Relaxed point defects in Bi2Te6Sr9 (P21/c)

Each is one defect in a periodic cell, named by the atoms that it adds and removes. Nearby atoms may have rearranged, and its site needn't be the most stable one. Unless it was free, the lattice is the bulk crystal's, which may come from another functional.

Sr in place of one Bi atom (Bi15Sr73Te48, charge +3), relaxed in r2SCAN+rVV10:
136
Lattice="5.4863 0 9.049 10.924 0 -9.0421 0 35.3533 0" pbc="T T T"
Sr 9.619 10.825 -6.97
Te 9.592 21.658 -6.978
Te 9.547 31.378 -7.005
Sr 9.414 6.899 -6.881
Te 10.837 4.025 -6.592
Te 10.999 13.665 -6.558
Sr 10.938 24.565 -6.598
Sr 10.95 28.482 -6.566
Sr 12.19 0.948 -6.16
Sr 12.335 16.755 -6.177
Te 6.786 11.645 -5.413
Sr 6.867 22.73 -5.391
Bi 6.576 6.188 -5.348
Sr 6.887 30.223 -5.278
Sr 8.214 14.765 -4.979
Sr 8.033 3.032 -4.921
Bi 8.706 26.541 -4.788
Te 9.492 0.058 -4.51
Te 9.6 17.694 -4.535
Bi 10.488 8.746 -4.246
Sr 10.989 20.709 -4.104
Sr 10.971 32.283 -4.094
Sr 12.08 5.091 -3.713
Te 12.366 23.722 -3.687
Bi 12.366 29.266 -3.686
Sr 12.351 12.745 -3.65
Te 5.301 2.033 -3.301
Te 13.558 2.092 -3.311
Te 13.695 15.682 -3.302
Te 5.51 15.754 -3.314
Sr 5.837 26.411 -3.182
Sr 13.99 26.5 -3.195
Sr 6.875 18.749 -2.885
Sr 6.787 34.326 -2.881
Sr 8.115 6.953 -2.553
Sr 8.226 10.891 -2.55
Te 8.206 21.724 -2.488
Te 8.211 31.418 -2.439
Te 9.599 13.724 -2.102
Sr 9.592 28.5 -2.06
Te 9.447 4.056 -1.979
Sr 9.6 24.588 -2.038
Sr 10.972 16.763 -1.655
Sr 2.684 0.881 -1.626
Sr 10.856 0.939 -1.636
Sr 2.764 16.785 -1.647
Sr 3.689 8.783 -1.514
Sr 12.011 8.807 -1.344
Te 4.155 19.712 -1.237
Te 12.356 19.709 -1.237
Te 4.109 33.321 -1.213
Te 12.284 33.36 -1.195
Bi 5.374 11.445 -0.966
Te 5.273 6.005 -0.854
Bi 13.739 11.444 -0.86
Te 13.445 5.94 -0.765
Sr 5.49 22.734 -0.772
Sr 13.7 22.747 -0.777
Sr 5.547 30.193 -0.846
Sr 13.722 30.234 -0.835
Sr 6.68 2.922 -0.452
Sr 6.827 14.695 -0.452
Sr 14.884 2.915 -0.391
Sr 15.046 14.688 -0.424
Bi 7.335 26.594 -0.262
Bi 15.512 26.591 -0.267
Te 8.134 0.025 0.023
Te 16.36 0.021 -0.008
Te 0.028 17.678 -0.007
Te 8.23 17.678 -0.016
Bi 9.216 9.104 0.211
Sr 1.44 20.765 0.417
Sr 9.647 20.766 0.417
Sr 1.393 32.32 0.437
Sr 9.588 32.317 0.441
Bi 1.09 8.796 0.495
Sr 10.983 12.665 0.722
Sr 2.516 5.103 0.774
Sr 2.769 12.708 0.76
Bi 2.8 23.837 0.825
Bi 11.009 23.832 0.839
Te 2.808 29.358 0.846
Sr 10.835 4.912 0.919
Te 11.007 29.353 0.857
Te 3.954 2.123 1.242
Te 12.314 15.641 1.203
Te 4.12 15.658 1.204
Te 12.191 1.993 1.259
Sr 4.441 26.557 1.327
Sr 12.641 26.556 1.348
Sr 7.238 7.021 1.459
Sr 5.494 18.702 1.632
Sr 13.699 18.698 1.631
Sr 5.447 34.224 1.613
Sr 13.639 34.311 1.669
Sr 6.757 10.88 1.956
Te 6.837 31.315 2.049
Te 6.871 21.654 2.072
Te 7.864 3.997 2.516
Te 8.261 13.642 2.453
Sr 8.221 24.551 2.459
Sr 8.238 28.43 2.487
Sr 9.611 16.754 2.844
Sr 9.538 0.856 2.895
Sr 10.478 8.973 3.268
Te 2.791 19.705 3.295
Te 10.991 19.695 3.291
Te 10.965 33.307 3.308
Te 2.755 33.394 3.3
Sr 2.574 8.841 3.415
Te 4.092 11.7 3.673
Sr 4.153 22.761 3.661
Sr 4.144 30.26 3.76
Sr 5.304 5.705 4.041
Sr 5.422 2.27 4.133
Sr 5.488 14.777 4.08
Bi 5.953 26.505 4.254
Te 6.883 17.69 4.511
Bi 7.276 8.399 4.634
Te 6.92 35.037 4.575
Sr 8.263 20.692 4.943
Sr 8.336 32.091 4.977
Sr 9.43 5.011 5.282
Sr 9.666 12.901 5.349
Te 9.641 23.685 5.361
Bi 9.684 29.124 5.377
Sr 4.138 18.71 6.163
Sr 4.044 34.228 6.218
Sr 5.564 10.913 6.531
Te 5.478 21.689 6.554
Te 5.51 31.356 6.62
Te 6.572 4.116 6.837
Te 6.905 13.744 6.95
Sr 6.857 24.561 6.995
Sr 6.872 28.441 6.998
Sr 5.251 7.138 7.222

Sr in place of one Bi atom (Bi15Sr73Te48, charge -1), relaxed in r2SCAN+rVV10:
136
Lattice="5.4863 0 9.049 10.924 0 -9.0421 0 35.3533 0" pbc="T T T"
Sr 9.712 10.943 -7.363
Sr 9.626 6.681 -7.337
Te 9.595 21.658 -6.968
Te 9.535 31.326 -7.008
Te 10.894 3.813 -6.663
Te 10.936 13.845 -6.647
Sr 10.943 24.553 -6.584
Sr 10.923 28.459 -6.561
Sr 12.287 0.895 -6.176
Sr 12.316 16.782 -6.182
Sr 6.881 22.747 -5.373
Bi 6.939 6.172 -5.298
Te 6.977 11.583 -5.31
Sr 6.83 30.306 -5.297
Sr 8.18 3.019 -4.906
Sr 8.233 14.681 -4.903
Bi 8.67 26.46 -4.787
Sr 9.043 8.833 -4.673
Te 9.589 17.706 -4.503
Te 9.56 35.302 -4.509
Sr 10.984 20.682 -4.088
Sr 10.98 32.274 -4.093
Sr 12.169 4.974 -3.807
Sr 12.192 12.705 -3.765
Te 12.364 23.708 -3.674
Bi 12.351 29.188 -3.684
Te 5.442 1.997 -3.275
Te 13.613 1.957 -3.323
Te 5.483 15.668 -3.287
Te 13.654 15.72 -3.339
Sr 5.788 26.477 -3.192
Sr 14.001 26.472 -3.185
Sr 6.86 18.67 -2.864
Sr 6.828 34.353 -2.87
Te 8.2 21.694 -2.476
Te 8.209 31.361 -2.444
Sr 8.097 6.693 -2.129
Sr 8.147 10.942 -2.08
Sr 9.567 28.469 -2.067
Te 9.579 13.818 -1.975
Sr 9.584 24.562 -2.036
Te 9.571 3.853 -1.944
Sr 10.944 0.915 -1.62
Sr 2.726 0.961 -1.647
Sr 11.913 8.773 -1.597
Sr 2.763 16.712 -1.641
Sr 10.979 16.746 -1.613
Sr 3.907 8.809 -1.322
Te 4.155 19.708 -1.23
Te 12.369 19.733 -1.217
Te 4.118 33.318 -1.221
Te 12.332 33.284 -1.208
Te 13.573 5.947 -0.978
Bi 13.574 11.551 -1.003
Sr 5.487 30.292 -0.858
Sr 13.704 30.272 -0.853
Sr 5.497 22.732 -0.771
Sr 13.713 22.744 -0.765
Te 5.341 5.913 -0.726
Bi 5.357 11.645 -0.713
Sr 14.992 2.91 -0.483
Sr 14.996 14.686 -0.496
Sr 6.803 2.903 -0.367
Sr 6.814 14.702 -0.363
Bi 7.317 26.541 -0.271
Bi 15.518 26.542 -0.264
Te 8.24 17.729 0.028
Te 8.203 35.292 0.027
Bi 0.999 8.75 0.26
Bi 9.191 8.759 0.339
Sr 1.442 20.749 0.414
Sr 9.655 20.748 0.439
Sr 1.393 32.334 0.413
Sr 9.599 32.335 0.438
Sr 2.72 12.726 0.842
Sr 11.032 12.654 0.823
Bi 2.803 23.831 0.832
Bi 11.016 23.825 0.839
Te 2.776 29.312 0.838
Te 10.988 29.315 0.843
Sr 2.662 5.011 0.896
Sr 10.953 5.046 0.891
Te 4.061 1.972 1.238
Te 12.294 1.996 1.243
Te 4.101 15.726 1.255
Te 12.333 15.676 1.261
Sr 4.438 26.558 1.321
Sr 12.638 26.556 1.343
Sr 5.499 18.696 1.654
Sr 13.709 18.669 1.656
Sr 5.462 34.342 1.654
Sr 13.671 34.352 1.656
Te 6.811 31.322 2.043
Sr 6.852 10.806 2.115
Te 6.878 21.67 2.082
Sr 6.829 6.859 2.155
Te 8.221 3.969 2.491
Te 8.299 13.664 2.522
Sr 8.233 24.56 2.459
Sr 8.209 28.462 2.48
Sr 9.585 0.965 2.894
Sr 9.623 16.705 2.891
Sr 10.674 8.874 3.267
Te 11 19.708 3.318
Te 2.795 19.756 3.302
Te 2.767 33.277 3.288
Te 10.968 33.32 3.303
Sr 2.185 8.896 3.369
Bi 3.992 6.179 3.701
Te 4.059 11.655 3.687
Sr 4.164 22.774 3.668
Sr 4.115 30.278 3.747
Sr 5.401 3.05 4.104
Sr 5.47 14.693 4.104
Bi 5.95 26.467 4.249
Te 6.878 17.689 4.526
Te 6.835 35.342 4.522
Bi 7.784 8.867 4.83
Sr 8.258 32.294 4.946
Sr 8.268 20.675 4.953
Sr 9.631 5.027 5.316
Sr 9.642 12.628 5.407
Te 9.648 23.701 5.367
Bi 9.632 29.206 5.357
Sr 4.136 18.693 6.158
Sr 4.102 34.336 6.154
Sr 5.502 6.86 6.537
Sr 5.517 10.816 6.552
Te 5.485 21.707 6.556
Te 5.494 31.353 6.589
Te 6.883 3.985 6.998
Te 6.883 13.716 6.969
Sr 6.87 24.57 7.003
Sr 6.853 28.466 6.974
Te 5.513 17.724 9.02
Te 5.479 35.295 9.025

Sr in place of one Bi atom (Bi15Sr73Te48, charge +2, atomic moments summing to 0.2 μB), loosely relaxed in r2SCAN+rVV10:
136
Lattice="5.4863 0 9.049 10.924 0 -9.0421 0 35.3533 0" pbc="T T T"
Sr 9.611 10.837 -6.973
Te 9.586 21.651 -6.987
Te 9.516 31.359 -6.994
Sr 9.477 6.895 -6.847
Te 10.908 4.021 -6.571
Te 10.997 13.682 -6.561
Sr 10.93 24.553 -6.604
Sr 10.921 28.471 -6.561
Sr 12.337 16.737 -6.184
Sr 12.204 0.954 -6.143
Bi 6.641 6.147 -5.351
Te 6.788 11.651 -5.399
Sr 6.865 22.729 -5.396
Sr 6.841 30.249 -5.283
Sr 8.211 14.743 -4.983
Sr 8.065 3.041 -4.922
Bi 8.681 26.513 -4.795
Te 9.492 0.031 -4.505
Te 9.596 17.691 -4.543
Bi 10.518 8.798 -4.258
Sr 10.985 20.69 -4.114
Sr 10.951 32.278 -4.086
Sr 12.192 5.082 -3.676
Sr 12.348 12.729 -3.658
Te 12.357 23.712 -3.694
Bi 12.34 29.239 -3.68
Te 5.302 2.033 -3.32
Te 13.563 2.036 -3.262
Te 5.503 15.73 -3.319
Te 13.693 15.691 -3.309
Sr 5.81 26.425 -3.189
Sr 13.977 26.485 -3.193
Sr 6.87 18.719 -2.892
Sr 6.764 34.344 -2.885
Sr 8.182 6.944 -2.569
Sr 8.25 10.878 -2.529
Te 8.199 21.709 -2.498
Te 8.181 31.409 -2.44
Te 9.599 13.736 -2.102
Sr 9.557 28.492 -2.063
Te 9.497 4.039 -1.991
Sr 9.585 24.574 -2.048
Sr 2.761 16.743 -1.656
Sr 10.973 16.747 -1.659
Sr 2.664 0.923 -1.644
Sr 10.856 0.945 -1.627
Sr 3.733 8.78 -1.416
Sr 12.12 8.802 -1.394
Te 4.151 19.701 -1.246
Te 12.358 19.709 -1.245
Te 4.077 33.326 -1.22
Te 12.27 33.341 -1.192
Te 5.329 5.967 -0.973
Bi 5.412 11.467 -0.931
Bi 13.72 11.518 -0.838
Sr 5.484 22.721 -0.784
Sr 13.695 22.733 -0.784
Sr 5.503 30.224 -0.847
Sr 13.693 30.247 -0.835
Te 13.478 5.912 -0.675
Sr 6.693 2.938 -0.476
Sr 14.919 2.931 -0.362
Sr 6.824 14.665 -0.448
Sr 15.046 14.673 -0.431
Bi 7.313 26.578 -0.267
Bi 15.5 26.577 -0.268
Te 8.125 0.017 0.014
Te 16.355 0.008 0.008
Te 0.031 17.683 -0.017
Te 8.229 17.676 -0.021
Bi 9.288 9.068 0.196
Sr 1.439 20.749 0.408
Sr 9.643 20.747 0.408
Sr 1.367 32.327 0.442
Sr 9.562 32.327 0.439
Bi 1.085 8.877 0.524
Sr 10.971 12.641 0.727
Sr 2.642 5.117 0.82
Sr 2.754 12.653 0.761
Bi 2.795 23.829 0.82
Bi 11.001 23.824 0.829
Te 2.776 29.346 0.847
Sr 10.825 4.944 0.928
Te 10.976 29.344 0.854
Te 3.97 2.061 1.212
Te 4.111 15.646 1.201
Te 12.312 15.648 1.203
Te 12.191 1.988 1.264
Sr 4.423 26.555 1.324
Sr 12.623 26.554 1.339
Sr 7.148 7.078 1.409
Sr 5.492 18.677 1.623
Sr 13.697 18.678 1.625
Sr 5.417 34.26 1.612
Sr 13.623 34.32 1.674
Sr 6.782 10.832 1.994
Te 6.803 31.322 2.048
Te 6.867 21.646 2.06
Sr 8.211 24.544 2.448
Te 7.84 4.052 2.494
Te 8.258 13.643 2.461
Sr 8.205 28.438 2.484
Sr 9.61 16.731 2.843
Sr 9.513 0.901 2.886
Sr 10.547 8.928 3.25
Te 2.791 19.704 3.286
Te 10.99 19.697 3.286
Te 10.931 33.317 3.305
Te 2.735 33.367 3.309
Sr 2.668 8.797 3.423
Te 4.097 11.708 3.668
Sr 4.149 22.747 3.655
Sr 4.109 30.271 3.761
Sr 5.372 2.422 4.124
Sr 5.335 5.973 4.088
Sr 5.488 14.749 4.08
Bi 5.938 26.493 4.252
Te 6.881 17.687 4.505
Te 6.863 35.113 4.559
Bi 7.462 8.466 4.694
Sr 8.262 20.679 4.934
Sr 8.289 32.138 4.97
Sr 9.434 5.057 5.242
Sr 9.654 12.838 5.362
Te 9.633 23.686 5.351
Bi 9.647 29.143 5.374
Sr 4.141 18.697 6.155
Sr 4.029 34.262 6.22
Sr 5.516 10.846 6.525
Te 5.478 21.69 6.548
Te 5.482 31.361 6.62
Te 6.612 4.13 6.858
Te 6.895 13.706 6.943
Sr 6.854 24.559 6.991
Sr 6.842 28.451 6.992
Sr 5.277 7.131 7.283

Bi in place of one Te atom (Bi33Sr144Te95, charge -1), relaxed in r2SCAN+rVV10:
272
Lattice="13.6914 0 9.0524 5.4378 0 -18.0911 0 35.3533 0" pbc="T T T"
Te 5.45 3.972 -15.631
Te 5.477 13.687 -15.604
Sr 5.416 24.549 -15.646
Sr 5.415 28.482 -15.618
Sr 6.819 0.993 -15.203
Sr 6.818 16.694 -15.213
Sr 7.879 8.869 -14.871
Te 8.192 19.701 -14.791
Te 8.197 33.336 -14.802
Bi 9.532 6.138 -14.433
Te 9.516 11.662 -14.397
Sr 9.552 22.735 -14.428
Sr 9.531 30.327 -14.349
Sr 10.873 3.065 -13.979
Sr 10.895 14.678 -13.983
Bi 11.362 26.476 -13.841
Te 4.078 17.682 -13.568
Te 4.079 35.349 -13.569
Bi 4.972 8.929 -13.307
Sr 5.461 20.666 -13.147
Sr 5.487 32.316 -13.147
Sr 6.855 5.053 -12.733
Sr 6.796 12.611 -12.708
Te 6.839 23.698 -12.734
Bi 6.848 29.21 -12.739
Te 8.168 1.987 -12.348
Te 8.166 15.668 -12.348
Sr 8.479 26.475 -12.24
Sr 9.541 18.656 -11.92
Sr 9.548 34.388 -11.922
Sr 10.916 6.872 -11.5
Sr 10.929 10.798 -11.472
Te 10.88 21.689 -11.533
Te 10.915 31.386 -11.498
Te 4.086 3.979 -11.085
Te 12.356 4 -11.084
Te 4.081 13.717 -11.113
Te 12.288 13.71 -11.111
Sr 4.057 24.559 -11.096
Sr 12.263 24.561 -11.092
Sr 4.057 28.491 -11.124
Sr 12.263 28.492 -11.118
Sr 5.464 0.997 -10.688
Sr 13.662 0.997 -10.686
Sr 5.458 16.691 -10.683
Sr 13.662 16.687 -10.679
Sr 6.519 8.82 -10.369
Sr 14.739 8.8 -10.372
Te 6.834 19.698 -10.279
Te 15.04 19.697 -10.276
Te 6.833 33.335 -10.266
Te 15.04 33.34 -10.262
Te 16.374 6.022 -9.868
Bi 8.166 6.082 -9.874
Bi 16.363 11.548 -9.874
Bi 8.148 11.584 -9.872
Sr 8.192 30.313 -9.906
Sr 16.396 30.314 -9.902
Sr 8.173 22.717 -9.827
Sr 16.378 22.718 -9.822
Sr 17.747 3 -9.451
Sr 9.513 3.061 -9.471
Sr 9.514 14.627 -9.462
Sr 17.718 14.623 -9.459
Bi 10.004 26.555 -9.318
Bi 18.207 26.554 -9.314
Te 2.717 -0.003 -9.043
Te 10.923 0.012 -9.042
Te 2.718 17.683 -9.045
Te 10.924 17.687 -9.042
Bi 3.604 8.848 -8.772
Bi 11.891 8.861 -8.75
Sr 4.124 20.727 -8.626
Sr 12.33 20.73 -8.622
Sr 4.106 32.378 -8.623
Sr 12.303 32.389 -8.621
Sr 5.459 12.63 -8.263
Sr 13.657 12.605 -8.262
Sr 5.495 5.07 -8.207
Sr 13.644 5.066 -8.177
Bi 5.488 23.824 -8.216
Bi 13.695 23.829 -8.212
Te 5.479 29.34 -8.211
Te 13.683 29.348 -8.208
Te 6.802 1.99 -7.806
Te 15.016 2.016 -7.817
Te 6.8 15.672 -7.806
Te 15.007 15.658 -7.806
Sr 7.119 26.565 -7.718
Sr 15.321 26.572 -7.715
Sr 8.182 18.655 -7.403
Sr 16.387 18.651 -7.4
Sr 8.189 34.388 -7.398
Sr 16.391 34.386 -7.391
Sr 9.567 6.865 -6.992
Sr 9.584 10.79 -7.011
Sr 17.786 10.807 -6.991
Te 17.758 21.649 -6.972
Te 9.553 21.652 -6.974
Te 9.521 31.35 -7.009
Te 17.726 31.351 -7.006
Sr 17.796 6.876 -6.947
Te 2.732 3.971 -6.59
Te 10.948 3.961 -6.561
Te 2.755 13.685 -6.553
Te 10.96 13.678 -6.552
Sr 2.697 24.548 -6.601
Sr 10.903 24.551 -6.596
Sr 2.699 28.48 -6.573
Sr 10.903 28.483 -6.571
Sr 4.103 0.992 -6.161
Sr 12.301 0.993 -6.158
Sr 4.098 16.693 -6.168
Sr 12.304 16.688 -6.165
Sr 5.17 8.871 -5.866
Sr 13.377 8.885 -5.827
Te 5.477 33.336 -5.752
Te 13.683 33.341 -5.75
Te 5.472 19.701 -5.743
Te 13.677 19.7 -5.74
Te 6.8 11.662 -5.359
Te 15.003 11.677 -5.351
Sr 6.833 22.735 -5.382
Sr 15.04 22.736 -5.379
Bi 6.786 6.14 -5.306
Bi 15.004 6.142 -5.339
Sr 6.813 30.328 -5.305
Sr 15.016 30.331 -5.301
Sr 8.154 3.064 -4.944
Sr 16.363 3.057 -4.934
Sr 8.178 14.679 -4.945
Sr 16.383 14.684 -4.937
Bi 8.643 26.476 -4.795
Bi 16.847 26.475 -4.793
Te 1.362 -0.002 -4.521
Te 9.565 -0.003 -4.514
Te 1.358 17.682 -4.523
Te 9.563 17.68 -4.519
Bi 2.284 8.893 -4.245
Bi 10.487 8.898 -4.24
Sr 2.742 20.666 -4.102
Sr 10.947 20.666 -4.098
Sr 2.769 32.314 -4.102
Sr 10.971 32.317 -4.1
Sr 4.112 5.036 -3.736
Sr 12.316 5.044 -3.734
Sr 4.086 12.608 -3.664
Sr 12.283 12.61 -3.663
Te 4.119 23.697 -3.688
Te 12.325 23.698 -3.684
Bi 4.129 29.21 -3.693
Bi 12.333 29.213 -3.691
Te 5.446 2.008 -3.279
Te 13.65 2.011 -3.278
Te 5.449 15.662 -3.3
Te 13.653 15.663 -3.295
Sr 5.76 26.474 -3.195
Sr 13.965 26.477 -3.192
Sr 6.824 18.655 -2.875
Sr 15.029 18.655 -2.871
Sr 6.828 34.384 -2.881
Sr 15.033 34.387 -2.876
Sr 8.229 6.878 -2.464
Sr 16.453 6.88 -2.463
Te 8.161 21.687 -2.486
Te 16.367 21.687 -2.483
Te 8.195 31.386 -2.452
Sr 8.225 10.805 -2.449
Sr 16.418 10.814 -2.44
Te 16.4 31.387 -2.448
Te 1.368 13.713 -2.067
Te 9.568 13.714 -2.064
Sr 1.338 28.49 -2.077
Sr 9.544 28.49 -2.074
Te 1.4 4.003 -2.032
Te 9.608 4.002 -2.02
Sr 1.338 24.559 -2.049
Sr 9.543 24.559 -2.046
Sr 2.742 0.989 -1.643
Sr 10.945 0.991 -1.642
Sr 2.74 16.693 -1.639
Sr 10.945 16.691 -1.636
Sr 3.813 8.789 -1.321
Sr 12.016 8.797 -1.323
Te 4.116 19.697 -1.234
Te 12.321 19.697 -1.229
Te 4.117 33.336 -1.219
Te 12.32 33.338 -1.215
Sr 5.474 30.309 -0.86
Sr 13.679 30.31 -0.857
Te 5.448 6.011 -0.829
Te 13.653 6.019 -0.827
Bi 5.436 11.54 -0.826
Bi 13.627 11.552 -0.823
Sr 5.454 22.718 -0.781
Sr 13.66 22.716 -0.777
Sr 6.82 2.996 -0.416
Sr 15.03 2.995 -0.413
Sr 6.795 14.62 -0.418
Sr 15 14.622 -0.414
Bi 7.284 26.554 -0.272
Bi 15.489 26.554 -0.269
Te 0.002 0.001 0
Te 8.206 0.001 0.006
Te 0.001 17.684 -0.001
Te 8.205 17.682 0.004
Bi 0.926 8.815 0.279
Bi 9.13 8.813 0.28
Sr 1.406 20.729 0.42
Sr 9.611 20.728 0.423
Sr 1.386 32.376 0.423
Sr 9.59 32.377 0.426
Sr 2.744 12.624 0.788
Sr 10.947 12.631 0.787
Bi 2.769 23.825 0.829
Bi 10.975 23.824 0.833
Te 2.76 29.34 0.835
Te 10.966 29.341 0.838
Sr 2.732 5.054 0.865
Sr 10.94 5.06 0.866
Te 4.094 2.01 1.221
Te 12.297 2.014 1.23
Te 4.086 15.663 1.236
Te 12.29 15.665 1.24
Sr 4.4 26.564 1.328
Sr 12.605 26.564 1.331
Sr 5.464 18.654 1.641
Sr 13.669 18.653 1.645
Sr 5.467 34.383 1.653
Sr 13.675 34.382 1.654
Te 6.803 31.349 2.037
Te 15.009 31.349 2.041
Sr 6.871 6.869 2.08
Sr 15.084 6.874 2.081
Sr 6.862 10.796 2.059
Sr 15.066 10.804 2.055
Te 6.834 21.65 2.07
Te 15.039 21.649 2.074
Sr 8.184 24.549 2.448
Te 8.223 3.968 2.457
Te 8.243 13.679 2.491
Sr 8.185 28.48 2.477
Sr 9.588 0.991 2.892
Sr 9.585 16.691 2.882
Sr 10.649 8.884 3.205
Te 10.959 19.699 3.304
Te 10.966 33.34 3.296
Bi 12.286 6.148 3.7
Te 12.285 11.668 3.695
Sr 12.321 22.734 3.667
Sr 12.3 30.326 3.746
Sr 13.651 3.06 4.107
Sr 13.664 14.684 4.108
Bi 14.129 26.475 4.253
Te 6.852 -0.003 4.524
Te 6.844 17.68 4.526
Bi 7.77 8.9 4.802
Sr 8.228 20.666 4.947
Sr 8.253 32.316 4.948
Sr 9.597 5.044 5.315
Sr 9.563 12.608 5.388
Te 9.607 23.698 5.361
Bi 9.615 29.212 5.356
Te 10.935 15.662 5.748
Te 10.943 2.015 5.764
Sr 11.246 26.476 5.854
Sr 12.309 18.655 6.174
Sr 12.315 34.386 6.171
Sr 13.717 6.883 6.583
Sr 13.714 10.808 6.609
Te 13.648 21.687 6.562
Te 13.682 31.386 6.597
